Relaxed structures from a DFT study of SiH2Cl2 adsorbed on bare W(110)

They can include metastable forms and reference structures, such as a clean host or a free molecule. Learned potentials proposed many of the starting structures, and made any amorphous part.

A slab (Cl2H2SiW64), relaxed in r2SCAN+rVV10 with the first 32 atoms held:
69
Lattice="10.9511 0 0 -3.6504 10.3248 0 0 0 28" pbc="T T F"
W 0.913 1.291 5
W 3.65 1.291 5
W 6.388 1.291 5
W 9.126 1.291 5
W 0 3.872 5
W 2.738 3.872 5
W 5.476 3.872 5
W 8.213 3.872 5
W -0.913 6.453 5
W 1.825 6.453 5
W 4.563 6.453 5
W 7.301 6.453 5
W -1.825 9.034 5
W 0.913 9.034 5
W 3.65 9.034 5
W 6.388 9.034 5
W 0 0 7.235
W 2.738 0 7.235
W 5.476 0 7.235
W 8.213 0 7.235
W -0.913 2.581 7.235
W 1.825 2.581 7.235
W 4.563 2.581 7.235
W 7.301 2.581 7.235
W -1.825 5.162 7.235
W 0.913 5.162 7.235
W 3.65 5.162 7.235
W 6.388 5.162 7.235
W -2.738 7.744 7.235
W 0 7.744 7.235
W 2.738 7.744 7.235
W 5.476 7.744 7.235
W 0.902 1.275 9.447
W 3.648 1.293 9.492
W 6.377 1.302 9.492
W 9.111 1.298 9.481
W 0.008 3.863 9.481
W 2.731 3.879 9.461
W 5.471 3.876 9.505
W 8.222 3.878 9.457
W -0.898 6.442 9.476
W 1.834 6.452 9.489
W 4.576 6.466 9.47
W 7.302 6.457 9.485
W -1.823 9.027 9.479
W 0.912 9.026 9.459
W 3.646 9.042 9.486
W 6.385 9.05 9.469
W 10.002 2.577 11.622
W -1.806 5.157 11.633
W -2.714 7.735 11.625
W 0.009 7.742 11.644
W 2.68 7.801 11.631
W -0.919 10.298 11.627
W 4.601 10.268 11.639
W 7.291 10.311 11.616
W 5.453 -0.001 11.683
W 1.796 2.523 11.673
W 4.511 2.628 11.683
W 7.308 2.6 11.681
W 6.47 5.139 11.655
W 0.929 5.178 11.72
W 3.672 5.205 11.719
W 5.459 7.76 11.668
H 1.981 2.329 13.483
Si 2.484 3.981 13.525
Cl 5.863 1.664 13.572
Cl 5.239 6.122 13.569
H 2.665 3.989 15

A slab (Cl2H2SiW64), relaxed in rev-vdW-DF2 with the first 32 atoms held:
69
Lattice="10.9873 0 0 -3.6624 10.3589 0 0 0 28.0924" pbc="T T F"
W 0.916 1.295 5.016
W 3.662 1.295 5.016
W 6.409 1.295 5.016
W 9.156 1.295 5.016
W 0 3.885 5.016
W 2.747 3.885 5.016
W 5.494 3.885 5.016
W 8.24 3.885 5.016
W -0.916 6.474 5.016
W 1.831 6.474 5.016
W 4.578 6.474 5.016
W 7.325 6.474 5.016
W -1.831 9.064 5.016
W 0.916 9.064 5.016
W 3.662 9.064 5.016
W 6.409 9.064 5.016
W 0 0 7.259
W 2.747 0 7.259
W 5.494 0 7.259
W 8.24 0 7.259
W -0.916 2.59 7.259
W 1.831 2.59 7.259
W 4.578 2.59 7.259
W 7.325 2.59 7.259
W -1.831 5.179 7.259
W 0.916 5.179 7.259
W 3.662 5.179 7.259
W 6.409 5.179 7.259
W -2.747 7.77 7.259
W 0 7.77 7.259
W 2.747 7.77 7.259
W 5.494 7.77 7.259
W 0.908 1.301 9.514
W 3.664 1.294 9.502
W 6.415 1.291 9.512
W 9.163 1.29 9.492
W 0.007 3.902 9.485
W 2.753 3.881 9.511
W 5.5 3.88 9.509
W 8.246 3.88 9.512
W -0.92 6.48 9.503
W 1.83 6.475 9.513
W 4.584 6.47 9.511
W 7.326 6.473 9.501
W -1.843 9.073 9.508
W 0.909 9.066 9.503
W 3.648 9.052 9.485
W 6.401 9.069 9.515
W 2.765 0.007 11.667
W 5.476 0.007 11.672
W -0.908 2.621 11.716
W 1.858 2.599 11.66
W 4.59 2.593 11.683
W 7.306 2.603 11.695
W 0.916 5.186 11.661
W 3.666 5.177 11.68
W 6.41 5.167 11.683
W 9.144 5.194 11.672
W 5.494 7.741 11.66
W 8.239 7.749 11.667
W -0.006 7.773 11.671
W 2.74 7.766 11.661
W -3.616 10.325 11.745
W 4.551 10.341 11.716
H -0.672 2.594 13.529
H 4.655 10.129 13.529
Si 9.237 1.238 13.639
Cl -3.656 10.354 14.345
Cl 8.407 1.824 15.446

A slab (Cl2H2SiW64), relaxed in vdW-DF2 with the first 32 atoms held:
69
Lattice="11.2424 0 0 -3.7475 10.5994 0 0 0 28.7448" pbc="T T F"
W 0.937 1.325 5.133
W 3.747 1.325 5.133
W 6.558 1.325 5.133
W 9.369 1.325 5.133
W 0 3.975 5.133
W 2.811 3.975 5.133
W 5.622 3.975 5.133
W 8.431 3.975 5.133
W -0.937 6.625 5.133
W 1.873 6.625 5.133
W 4.684 6.625 5.133
W 7.495 6.625 5.133
W -1.874 9.274 5.133
W 0.937 9.274 5.133
W 3.747 9.274 5.133
W 6.558 9.274 5.133
W 0 0 7.428
W 2.811 0 7.428
W 5.622 0 7.428
W 8.431 0 7.428
W -0.937 2.65 7.428
W 1.873 2.65 7.428
W 4.684 2.65 7.428
W 7.495 2.65 7.428
W -1.874 5.299 7.428
W 0.937 5.299 7.428
W 3.747 5.299 7.428
W 6.558 5.299 7.428
W -2.811 7.95 7.428
W 0 7.95 7.428
W 2.811 7.95 7.428
W 5.622 7.95 7.428
W 0.926 1.331 9.743
W 3.749 1.324 9.724
W 6.566 1.32 9.736
W 9.376 1.32 9.723
W 0.006 3.99 9.711
W 2.816 3.971 9.735
W 5.626 3.971 9.73
W 8.439 3.97 9.736
W -0.941 6.63 9.727
W 1.873 6.625 9.737
W 4.69 6.621 9.735
W 7.497 6.624 9.724
W -1.885 9.283 9.73
W 0.931 9.276 9.727
W 3.735 9.264 9.711
W 6.549 9.283 9.743
W 2.831 0.008 11.94
W 5.607 0.006 11.946
W 1.9 2.662 11.932
W 0.939 5.307 11.936
W 9.358 5.311 11.946
W 2.804 7.945 11.936
W 5.618 7.921 11.932
W 8.431 7.928 11.94
W -0.005 7.953 11.946
W -0.933 2.68 12.009
W 4.696 2.653 11.956
W 7.465 2.671 11.959
W 3.751 5.298 11.955
W 6.559 5.288 11.956
W -3.686 10.556 12.011
W 4.657 10.586 12.009
H -0.769 2.632 13.855
H 4.757 10.448 13.856
Si 9.44 1.275 13.979
Cl 11.184 0.042 14.766
Cl 8.529 1.92 15.763

A slab (Cl2H2SiW64), relaxed in rev-vdW-DF2 with the first 32 atoms held:
69
Lattice="10.9873 0 0 -3.6624 10.3589 0 0 0 28.0924" pbc="T T F"
W 0.916 1.295 5.016
W 3.662 1.295 5.016
W 6.409 1.295 5.016
W 9.156 1.295 5.016
W 0 3.885 5.016
W 2.747 3.885 5.016
W 5.494 3.885 5.016
W 8.24 3.885 5.016
W -0.916 6.474 5.016
W 1.831 6.474 5.016
W 4.578 6.474 5.016
W 7.325 6.474 5.016
W -1.831 9.064 5.016
W 0.916 9.064 5.016
W 3.662 9.064 5.016
W 6.409 9.064 5.016
W 0 0 7.259
W 2.747 0 7.259
W 5.494 0 7.259
W 8.24 0 7.259
W -0.916 2.59 7.259
W 1.831 2.59 7.259
W 4.578 2.59 7.259
W 7.325 2.59 7.259
W -1.831 5.179 7.259
W 0.916 5.179 7.259
W 3.662 5.179 7.259
W 6.409 5.179 7.259
W -2.747 7.77 7.259
W 0 7.77 7.259
W 2.747 7.77 7.259
W 5.494 7.77 7.259
W 0.905 1.278 9.475
W 3.66 1.297 9.519
W 6.397 1.306 9.519
W 9.14 1.302 9.509
W 0.009 3.875 9.51
W 2.741 3.892 9.487
W 5.491 3.889 9.531
W 8.25 3.89 9.486
W -0.9 6.463 9.506
W 1.84 6.474 9.515
W 4.591 6.487 9.493
W 7.325 6.477 9.512
W -1.828 9.056 9.506
W 0.915 9.056 9.488
W 3.658 9.071 9.511
W 6.407 9.08 9.497
W 5.476 0.001 11.714
W 1.8 2.53 11.705
W 4.519 2.642 11.709
W 7.333 2.601 11.714
W 10.035 2.58 11.656
W 6.497 5.148 11.684
W -1.809 5.175 11.67
W 0.926 5.198 11.747
W 3.684 5.23 11.742
W -2.723 7.764 11.659
W 0.009 7.766 11.679
W 2.692 7.827 11.663
W 5.476 7.784 11.7
W -0.923 10.329 11.66
W 4.618 10.301 11.669
W 7.316 10.342 11.653
H 1.977 2.344 13.527
Cl 5.857 1.69 13.618
Si 2.487 4.005 13.563
Cl 5.268 6.129 13.611
H 2.656 4.011 15.049

A slab (Cl2H2SiW64), relaxed in vdW-DF2 with the first 32 atoms held:
69
Lattice="11.2424 0 0 -3.7475 10.5994 0 0 0 28.7448" pbc="T T F"
W 0.937 1.325 5.133
W 3.747 1.325 5.133
W 6.558 1.325 5.133
W 9.369 1.325 5.133
W 0 3.975 5.133
W 2.811 3.975 5.133
W 5.622 3.975 5.133
W 8.431 3.975 5.133
W -0.937 6.625 5.133
W 1.873 6.625 5.133
W 4.684 6.625 5.133
W 7.495 6.625 5.133
W -1.874 9.274 5.133
W 0.937 9.274 5.133
W 3.747 9.274 5.133
W 6.558 9.274 5.133
W 0 0 7.428
W 2.811 0 7.428
W 5.622 0 7.428
W 8.431 0 7.428
W -0.937 2.65 7.428
W 1.873 2.65 7.428
W 4.684 2.65 7.428
W 7.495 2.65 7.428
W -1.874 5.299 7.428
W 0.937 5.299 7.428
W 3.747 5.299 7.428
W 6.558 5.299 7.428
W -2.811 7.95 7.428
W 0 7.95 7.428
W 2.811 7.95 7.428
W 5.622 7.95 7.428
W 0.928 1.31 9.699
W 3.742 1.331 9.744
W 6.546 1.335 9.747
W 9.353 1.332 9.731
W 0.01 3.963 9.733
W 2.803 3.985 9.723
W 8.438 3.979 9.709
W -0.92 6.612 9.728
W 1.885 6.628 9.733
W 4.7 6.638 9.721
W 7.495 6.626 9.738
W -1.871 9.267 9.73
W 0.938 9.27 9.713
W 3.745 9.282 9.732
W 6.555 9.289 9.723
W 5.617 3.979 9.757
W 10.267 2.643 11.923
W -1.851 5.302 11.942
W -2.783 7.951 11.931
W 2.753 8.003 11.93
W 4.729 10.536 11.939
W -0.949 10.569 11.93
W 7.489 10.586 11.928
W 1.849 2.588 11.998
W 4.623 2.698 11.973
W 7.513 2.663 11.985
W 0.936 5.329 12.023
W 3.758 5.336 12.022
W 6.652 5.265 11.958
W 0.007 7.946 11.953
W 5.598 7.971 11.976
W 1.859 10.587 11.986
H 2.016 2.55 13.862
Si 2.442 4.191 13.886
Cl 5.958 1.757 14.003
Cl 5.468 6.277 14.004
H 2.595 4.224 15.364
